Relaxed surfaces of NaSrBi2Se4 (I-4m2)

Miller indices refer to the conventional cell with roughly a = 6.0 Å, c = 12.1 Å. A slab's termination, or an adsorbate's site, needn't be the most stable one. Unless it was free, the lattice is the bulk crystal's, which may come from another functional.

A (100) slab with H added as an adsorbate (6 Bi, 1 H, 3 Na, 12 Se and 3 Sr atoms), relaxed in RPBE with the first 16 atoms held:
25
Lattice="6.2173 0 0 0 12.3829 0 0 0 21.6173" pbc="T T F"
Se 3.109 6.287 6.434
Se 0 9.157 6.4
Sr 3.109 3.104 6.504
Se 0 3.171 6.539
Bi 3.109 9.343 6.516
Bi 0 6.237 6.571
Na 0 12.35 6.574
Se 3.109 12.293 6.552
Bi 3.109 0.001 9.559
Se 0 0.071 9.559
Bi 0 3.046 9.559
Se 3.109 3.018 9.559
Se 0 6.11 9.559
Na 3.109 6.202 9.559
Sr 0 9.274 9.559
Se 3.109 9.371 9.559
Bi 0 6.219 12.549
Sr 3.109 3.087 12.64
Se 0 3.152 12.563
Na 0 12.338 12.553
Se 3.109 12.267 12.59
Se 0 9.145 12.747
Se 3.109 6.23 12.788
Bi 3.109 9.356 13.007
H 3.109 9.467 14.855

A (100) slab (6 Bi, 3 Na, 12 Se and 3 Sr atoms), relaxed in RPBE with the first 16 atoms held:
24
Lattice="6.2173 0 0 0 12.3829 0 0 0 21.6173" pbc="T T F"
Se 3.109 6.287 6.434
Se 0 9.157 6.4
Sr 3.109 3.104 6.504
Se 0 3.171 6.539
Bi 3.109 9.343 6.516
Bi 0 6.237 6.571
Na 0 12.35 6.574
Se 3.109 12.293 6.552
Bi 3.109 0.001 9.559
Se 0 0.071 9.559
Bi 0 3.046 9.559
Se 3.109 3.018 9.559
Se 0 6.11 9.559
Na 3.109 6.202 9.559
Sr 0 9.274 9.559
Se 3.109 9.371 9.559
Sr 3.109 3.101 12.616
Se 0 3.165 12.574
Bi 0 6.231 12.551
Bi 3.109 9.342 12.606
Se 3.109 12.297 12.569
Na 0 12.36 12.553
Se 3.109 6.305 12.741
Se 0 9.147 12.724

A (100) slab with OH added as an adsorbate (6 Bi, 1 H, 3 Na, 1 O, 12 Se and 3 Sr atoms), relaxed in RPBE with the first 16 atoms held:
26
Lattice="6.2173 0 0 0 12.3829 0 0 0 21.6173" pbc="T T F"
Se 3.109 6.287 6.434
Se 0 9.157 6.4
Sr 3.109 3.104 6.504
Se 0 3.171 6.539
Bi 3.109 9.343 6.516
Bi 0 6.237 6.571
Na 0 12.35 6.574
Se 3.109 12.293 6.552
Bi 3.109 0.001 9.559
Se 0 0.071 9.559
Bi 0 3.046 9.559
Se 3.109 3.018 9.559
Se 0 6.11 9.559
Na 3.109 6.202 9.559
Sr 0 9.274 9.559
Se 3.109 9.371 9.559
Sr 3.089 3.108 12.635
Se 6.187 3.181 12.584
Bi 2.873 9.448 12.63
Se 3.059 12.317 12.585
Na 6.169 12.353 12.58
Se 3.265 6.241 12.723
Se 0.147 9.255 12.753
Bi 5.976 6.151 13.054
O 5.928 5.978 15.177
H 5.036 6.221 15.484

A (100) slab with H added as an adsorbate (6 Bi, 1 H, 3 Na, 12 Se and 3 Sr atoms), relaxed in RPBE with the first 16 atoms held:
25
Lattice="6.2173 0 0 0 12.3829 0 0 0 21.6173" pbc="T T F"
Se 3.109 6.287 6.434
Se 0 9.157 6.4
Sr 3.109 3.104 6.504
Se 0 3.171 6.539
Bi 3.109 9.343 6.516
Bi 0 6.237 6.571
Na 0 12.35 6.574
Se 3.109 12.293 6.552
Bi 3.109 0.001 9.559
Se 0 0.071 9.559
Bi 0 3.046 9.559
Se 3.109 3.018 9.559
Se 0 6.11 9.559
Na 3.109 6.202 9.559
Sr 0 9.274 9.559
Se 3.109 9.371 9.559
Na 6.165 12.324 12.545
Sr 3.1 3.084 12.641
Se 6.199 3.162 12.59
Bi 6.022 6.162 12.592
Se 3.051 12.279 12.618
Se 0.112 9.195 12.746
Se 3.3 6.207 12.842
Bi 2.859 9.44 13.071
H 2.724 9.605 14.911

A (100) slab (6 Bi, 3 Na, 12 Se and 3 Sr atoms), relaxed in RPBE with the first 16 atoms held:
24
Lattice="6.2173 0 0 0 12.3829 0 0 0 21.6173" pbc="T T F"
Se 3.109 6.287 6.434
Se 0 9.157 6.4
Sr 3.109 3.104 6.504
Se 0 3.171 6.539
Bi 3.109 9.343 6.516
Bi 0 6.237 6.571
Na 0 12.35 6.574
Se 3.109 12.293 6.552
Bi 3.109 0.001 9.559
Se 0 0.071 9.559
Bi 0 3.046 9.559
Se 3.109 3.018 9.559
Se 0 6.11 9.559
Na 3.109 6.202 9.559
Sr 0 9.274 9.559
Se 3.109 9.371 9.559
Sr 3.098 3.102 12.614
Se 6.196 3.164 12.619
Bi 6.031 6.177 12.586
Bi 2.899 9.409 12.629
Se 3.058 12.308 12.601
Na 6.17 12.352 12.557
Se 0.153 9.174 12.743
Se 3.3 6.268 12.766
